Relaxed surfaces of MoWO6 (P-1)

Miller indices refer to the conventional cell with roughly a = 7.4 Å, b = 7.5 Å, c = 7.7 Å, alpha = 90.1°, beta = 91.0°, gamma = 90.1°. A slab's termination, or an adsorbate's site, needn't be the most stable one. Unless it was free, the lattice is the bulk crystal's, which may come from another functional.

A (001) slab (8 Mo, 48 O and 8 W atoms), relaxed in r2SCAN:
64
Lattice="7.5062 0 0 0.0429 7.3573 0 0 0 30.3523" pbc="T T F"
O 3.942 5.499 7.131
O 7.512 1.709 7.186
Mo 7.358 2.066 8.805
O 0.119 3.867 8.826
W 3.966 5.639 8.811
O 3.855 0.182 8.951
O 5.553 2.063 9.036
O 1.934 5.744 9.078
O 3.677 3.77 9.249
O 5.757 5.536 9.16
O 1.848 1.859 9.283
O 7.399 0.115 9.455
W 3.622 1.943 9.582
Mo 0.209 5.706 9.584
O 7.34 2.294 11.195
O 3.795 5.843 11.163
O 3.776 1.809 11.296
O 0.256 5.366 11.252
O 0.283 0.183 12.862
Mo 7.363 1.914 12.866
W 4.016 5.715 12.885
O 4.056 3.852 13.031
O 5.783 5.966 13.035
O 1.855 2.299 13.162
O 5.627 1.794 13.267
O 2.007 5.484 13.328
O 3.555 0.181 13.375
W 3.595 2.042 13.504
O 7.326 3.871 13.518
Mo 0.242 5.602 13.542
O 4.06 5.534 15.115
O 0.104 1.727 15.152
O 3.64 2.202 15.237
O 0.09 6.01 15.201
Mo 7.458 2.135 16.81
O 0.373 3.865 16.834
W 4.105 5.695 16.848
O 4.102 0.198 16.977
O 5.693 2.252 17.024
O 2.073 5.942 17.085
O 5.845 5.438 17.19
O 1.917 1.771 17.317
O 3.644 3.885 17.321
O 7.374 0.197 17.49
W 3.684 2.021 17.467
Mo 0.337 5.822 17.487
O 7.444 2.37 19.1
O 3.924 5.927 19.056
O 3.905 1.893 19.189
O 0.359 5.442 19.158
Mo 7.491 2.031 20.769
W 4.078 5.794 20.771
O 0.258 0.264 20.898
O 4.023 3.967 21.103
O 5.852 5.877 21.07
O 1.943 2.201 21.192
O 5.766 1.993 21.275
O 2.147 5.673 21.316
O 3.802 0.197 21.402
W 3.733 2.098 21.541
O 0.075 3.87 21.526
Mo 0.341 5.67 21.547
O 3.758 2.238 23.221
O 0.188 6.028 23.166

A (100) slab (8 Mo, 48 O and 8 W atoms), relaxed in r2SCAN:
64
Lattice="7.5062 0 0 0.0503 7.7546 0 0 0 29.4641" pbc="T T F"
O 0.069 5.454 6.845
O 3.818 1.812 6.901
Mo 7.455 5.392 8.504
W 3.678 1.97 8.576
O 5.554 5.625 8.649
O 1.778 1.81 8.685
O 7.514 7.587 8.707
O 3.729 3.778 8.782
O 1.912 5.632 8.844
O 5.646 1.796 8.914
O 7.476 3.659 8.851
O 3.756 7.583 8.861
Mo 7.455 1.52 9.178
W 3.728 5.816 9.177
O 3.578 1.732 10.813
O 7.359 5.829 10.809
O 0.093 1.512 10.882
O 3.851 5.696 10.903
Mo 0.06 5.884 12.521
W 3.787 1.562 12.55
O 5.595 1.726 12.639
O 7.455 3.699 12.635
O 1.854 5.642 12.645
O 3.71 3.68 12.799
O 3.726 7.548 12.784
O 1.821 1.77 12.941
O 5.612 5.616 12.937
O 7.488 7.578 12.925
Mo 0.03 2.009 13.05
W 3.807 5.444 13.041
O 3.836 1.8 14.684
O 0.118 5.413 14.704
O 7.31 1.981 14.76
O 3.591 5.595 14.78
W 3.62 1.951 16.423
Mo 7.398 5.386 16.414
O 1.816 1.779 16.528
O 5.606 5.624 16.524
O 7.496 7.571 16.539
O 3.718 3.715 16.665
O 3.752 7.601 16.68
O 5.573 1.753 16.819
O 7.479 3.695 16.829
O 1.833 5.669 16.825
Mo 7.367 1.511 16.943
W 3.641 5.833 16.914
O 3.577 1.698 18.561
O 7.334 5.883 18.582
O 0.068 1.566 18.655
O 3.849 5.663 18.651
W 3.7 1.579 20.287
Mo 7.479 5.875 20.286
O 5.516 1.763 20.62
O 7.458 3.736 20.613
O 1.782 5.599 20.55
O 3.722 7.566 20.603
O 3.698 3.617 20.682
O 1.873 1.769 20.815
O 5.65 5.585 20.779
O 7.47 7.562 20.757
W 3.75 5.425 20.888
Mo 7.478 2.003 20.96
O 7.359 1.941 22.619
O 3.609 5.583 22.563
